Relaxed point defects in HfNb3C4 (Pm-3m)

Each is one defect in a periodic cell, named by the atoms that it adds and removes. Nearby atoms may have rearranged, and its site needn't be the most stable one. Unless it was free, the lattice is the bulk crystal's, which may come from another functional.

One interstitial H atom (C16HHf4Nb12), relaxed in r2SCAN with the lattice free:
33
Lattice="-4.5445 -4.5321 -4.5321 -4.5321 -4.5444 4.5321 -4.5197 4.5197 4.5197" pbc="T T T"
Nb -6.861 -6.785 -0.168
C -6.824 -4.56 -0.025
Nb -6.806 -2.303 -0.021
C -4.546 -2.289 -0.026
Nb -2.29 -2.28 0.041
C -9.078 -4.569 2.241
Nb -9.083 -2.309 2.227
C -6.82 -2.306 2.249
Nb -4.551 -2.303 2.234
C -2.288 -2.282 2.237
C -9.074 -0.036 2.24
C -4.554 -0.016 2.243
Nb -2.267 -0.019 2.234
Nb -9.145 -6.824 2.251
C -6.867 -6.78 2.295
Nb -6.822 -4.501 2.251
Nb -6.849 -0.178 2.277
C -11.346 -4.56 4.515
Hf -9.091 -4.556 4.519
C -6.813 -4.569 4.506
C -9.086 -2.3 4.515
Nb -6.799 -2.309 4.512
C -4.542 -2.29 4.507
Hf -9.078 -0.047 4.506
C -6.812 -0.036 4.502
Hf -4.546 -0.024 4.496
C -4.534 2.242 4.502
H -10.736 -2.91 6.165
Nb -8.924 -2.265 6.809
C -6.796 -2.294 6.781
C -9.066 -0.041 6.772
Nb -6.793 -0.031 6.759
Hf -9.055 -0.037 9.038

One interstitial N atom (C32Hf8NNb24), relaxed in r2SCAN with the lattice free:
65
Lattice="9.0793 0.0037 0.0037 0.0037 9.0793 0.0037 0.0037 0.0037 9.0793" pbc="T T T"
Hf 4.527 0.006 0.003
Hf 0.009 4.525 0.003
Nb 6.802 6.799 0.018
N 1.621 1.618 1.615
Nb 4.626 2.332 2.329
C 6.801 2.266 2.263
Nb 8.912 2.324 2.321
C 4.552 4.549 2.274
C 9.077 4.529 2.275
Nb 2.334 4.624 2.329
Nb 6.77 4.563 2.253
C 2.269 6.799 2.263
Nb 4.566 6.767 2.253
C 6.815 6.813 2.267
Nb 9.054 6.794 2.285
Nb 2.326 8.909 2.321
C 8.997 8.995 2.295
C 4.531 9.075 2.275
Nb 6.796 9.052 2.285
C 2.384 2.382 2.379
Hf 0.009 0.006 4.522
C 4.552 2.277 4.547
C 9.077 2.278 4.526
C 2.28 4.549 4.547
Hf 9.063 4.536 4.533
C 6.812 4.552 4.549
C 4.554 6.81 4.549
Nb 6.823 6.82 4.524
C 9.076 6.809 4.547
C 2.281 9.075 4.526
Hf 4.538 9.06 4.533
C 6.811 9.074 4.547
Nb 2.334 2.332 4.621
Nb 6.77 2.256 4.56
Hf 4.565 4.563 4.56
Nb 2.259 6.767 4.56
Nb 6.802 0.021 6.796
C 2.269 2.266 6.796
Nb 4.566 2.256 6.764
C 6.815 2.27 6.81
Nb 9.054 2.288 6.791
Nb 6.823 4.527 6.817
Nb 2.259 4.563 6.764
C 4.554 4.552 6.807
C 9.076 4.55 6.806
Nb 0.024 6.799 6.796
C 2.273 6.813 6.81
Nb 4.53 6.82 6.817
C 6.816 6.814 6.811
C 0.006 9.08 6.809
Nb 2.29 9.052 6.791
C 4.553 9.074 6.806
Nb 2.326 2.324 8.907
Nb 6.796 2.288 9.049
C 8.997 2.298 8.992
Nb 2.29 6.794 9.049
C 2.3 8.995 8.992
Hf 0.006 0.004 9.077
C 4.531 2.278 9.072
C 2.281 4.529 9.072
Hf 4.538 4.536 9.057
C 6.811 4.55 9.071
C 0.006 6.812 9.077
C 4.553 6.809 9.071
C 6.818 9.083 9.08

One interstitial B atom (BC32Hf8Nb24), relaxed in r2SCAN with the lattice free:
65
Lattice="9.065 -0.0353 -0.0353 -0.0353 9.0729 0.0382 -0.0353 0.0382 9.0729" pbc="T T T"
Hf -0.003 4.502 0.034
C 6.79 4.498 -0.004
Nb 6.784 6.763 0.006
C 0.088 2.197 0.208
B 0.932 1.404 1.401
C 0.088 0.211 2.194
C 2.071 2.191 2.189
Nb 4.55 2.241 2.238
Nb 4.528 6.781 2.247
C 6.671 2.29 2.287
C 4.475 4.511 2.258
Nb 2.262 4.562 2.274
Nb 6.703 4.619 2.257
C 9.005 4.601 2.293
Nb -0.026 6.775 2.287
C 2.253 6.754 2.274
C 6.786 6.826 2.259
Nb 2.346 8.918 2.289
C 4.526 9.047 2.273
Nb 6.748 9.018 2.256
Nb 8.728 2.523 2.52
Hf -0.003 0.037 4.499
C 6.79 -0.001 4.495
C 4.475 2.261 4.508
C 2.231 4.541 4.538
Hf 4.494 4.539 4.536
C 6.743 4.552 4.549
Nb 2.232 6.806 4.517
C 4.505 6.797 4.543
Nb 6.763 6.819 4.513
C -0.033 6.855 4.545
C 2.233 9.069 4.532
Hf 4.496 9.06 4.543
Nb 2.262 2.276 4.559
Nb 6.703 2.26 4.616
C 9.005 2.296 4.598
Hf 9.017 4.578 4.575
Nb 2.259 0.021 6.759
Nb 6.784 0.009 6.76
Nb 4.528 2.25 6.778
Nb -0.026 2.289 6.772
C 2.253 2.277 6.751
C 6.786 2.262 6.823
Nb 2.232 4.52 6.803
C 4.505 4.546 6.794
Nb 6.763 4.516 6.816
Nb 0.011 6.804 6.801
C 2.23 6.806 6.803
Nb 4.441 6.813 6.81
C 6.756 6.797 6.794
C -0.051 9.087 6.797
C 4.489 9.061 6.804
C -0.033 4.548 6.852
Nb 2.346 2.292 8.915
C 4.526 2.275 9.044
Nb 6.748 2.259 9.015
Hf -0.062 9.018 9.015
C 2.259 9.021 9.018
C 2.233 4.535 9.066
Hf 4.496 4.546 9.057
C -0.051 6.799 9.084
Nb 2.223 6.8 9.091
C 4.489 6.807 9.058
Hf 4.493 9.07 9.067
C 6.754 9.066 9.063

One interstitial F atom (C32FHf8Nb24), relaxed in r2SCAN with the lattice free:
65
Lattice="9.1022 -0.0298 0.0355 -0.0298 9.1022 0.0356 0.0355 0.0355 9.0784" pbc="T T T"
Hf 4.584 0.005 0.037
Hf 0.008 4.582 0.037
C 6.819 4.57 0.046
C 4.572 6.817 0.046
C 4.519 2.269 0.087
C 2.271 4.517 0.087
Hf 4.53 4.528 0.073
Nb 6.833 6.831 0.093
C 1.019 1.017 1.586
C 0.11 0.108 2.198
C 4.629 0.031 2.314
Nb 4.811 2.297 2.301
C 6.831 2.317 2.319
C 0.034 4.626 2.314
C 4.576 4.573 2.329
Nb 6.821 4.666 2.318
Nb 2.299 4.808 2.301
C 2.319 6.828 2.319
Nb 4.669 6.819 2.318
Nb 9.061 6.82 2.341
C 6.867 6.864 2.327
Nb 6.822 9.059 2.341
Nb 8.872 2.447 2.396
Nb 2.449 8.869 2.396
F 2.6 2.598 2.581
Hf 0.069 0.066 4.55
C 2.353 0.056 4.54
C 0.059 2.35 4.54
Hf 4.611 0.043 4.574
C 6.892 0.028 4.568
C 4.587 2.309 4.593
Hf 0.046 4.608 4.574
C 2.311 4.585 4.593
Hf 4.574 4.572 4.596
C 6.852 4.593 4.611
C 4.596 6.849 4.611
C 0.03 6.889 4.569
Nb 6.855 6.852 4.559
Nb 6.846 2.311 4.66
Nb 2.313 6.844 4.66
Nb 2.332 2.33 4.825
C 0.032 0.029 6.764
C 4.611 0.018 6.845
Nb 6.839 0.048 6.822
Nb 9.086 2.337 6.842
C 0.021 4.608 6.845
Nb 0.05 6.837 6.822
Nb 2.34 9.083 6.842
C 2.289 2.286 6.904
Nb 4.606 2.31 6.899
C 6.85 2.308 6.858
Nb 2.313 4.603 6.899
C 4.583 4.581 6.882
Nb 6.846 4.563 6.875
C 2.311 6.848 6.858
Nb 4.566 6.844 6.875
C 6.855 6.853 6.864
Nb 2.189 2.186 8.999
Hf 9.09 9.088 9.035
C 6.88 0.016 9.084
Nb 6.91 2.303 9.058
C 9.029 2.366 9.05
C 0.018 6.878 9.084
Nb 2.306 6.907 9.058
C 2.368 9.027 9.05

One interstitial P atom (C32Hf8Nb24P), relaxed in r2SCAN with the lattice free:
65
Lattice="9.0859 -0.0007 0.0006 -0.0007 9.1351 0.0381 0.0007 0.0381 9.1351" pbc="T T T"
Nb 6.812 6.856 0.06
Nb 2.267 8.847 2.005
Nb 4.755 2.365 2.193
Nb 8.871 2.367 2.191
Nb 6.813 4.638 2.248
Nb 2.27 4.652 2.242
C 4.567 9.124 2.231
C 9.055 9.122 2.228
C 6.813 2.299 2.259
C 4.552 4.584 2.262
C 9.074 4.584 2.262
Nb 0.03 6.85 2.269
C 2.27 6.765 2.254
Nb 4.509 6.851 2.271
C 6.813 6.885 2.258
Nb 6.815 9.113 2.254
P 2.271 2.141 2.417
C 2.253 0.861 3.697
C 6.813 0.043 4.516
Hf 0.008 0.069 4.49
Hf 4.536 0.068 4.49
C 6.813 4.619 4.549
C 4.558 6.901 4.55
Nb 6.813 6.898 4.463
Nb 6.815 2.343 4.58
C 4.568 2.366 4.569
C 9.055 2.368 4.571
Hf 4.568 4.621 4.558
Hf 9.059 4.622 4.559
C 2.27 4.653 4.594
C 9.069 6.902 4.55
Nb 2.272 6.826 4.659
C 2.273 9.026 4.705
Nb 2.267 2.591 4.847
C 4.559 0.046 6.792
C 9.069 0.046 6.791
Nb 6.813 0.133 6.795
Nb 0.03 2.328 6.843
Nb 4.51 2.325 6.842
C 6.813 2.338 6.808
Nb 6.813 4.537 6.838
C 4.565 4.631 6.841
C 9.061 4.632 6.841
C 2.27 6.908 6.823
Nb 4.638 6.918 6.813
C 6.814 6.907 6.824
Nb 8.987 6.917 6.814
C 2.271 2.343 6.928
Nb 2.271 4.755 6.905
Nb 2.272 9.072 6.905
Nb 2.271 2.354 9.042
Nb 2.271 6.826 8.977
Hf 4.568 0.038 9.072
C 6.814 0.048 9.074
Hf 9.059 0.038 9.071
C 4.553 2.334 9.109
Nb 6.813 2.349 9.055
C 9.075 2.334 9.109
C 2.271 4.608 9.123
Hf 4.551 4.626 9.106
C 6.813 4.628 9.104
Hf 9.076 4.626 9.106
C 4.565 6.891 9.1
C 9.061 6.89 9.099
C 2.27 9.137 9.078
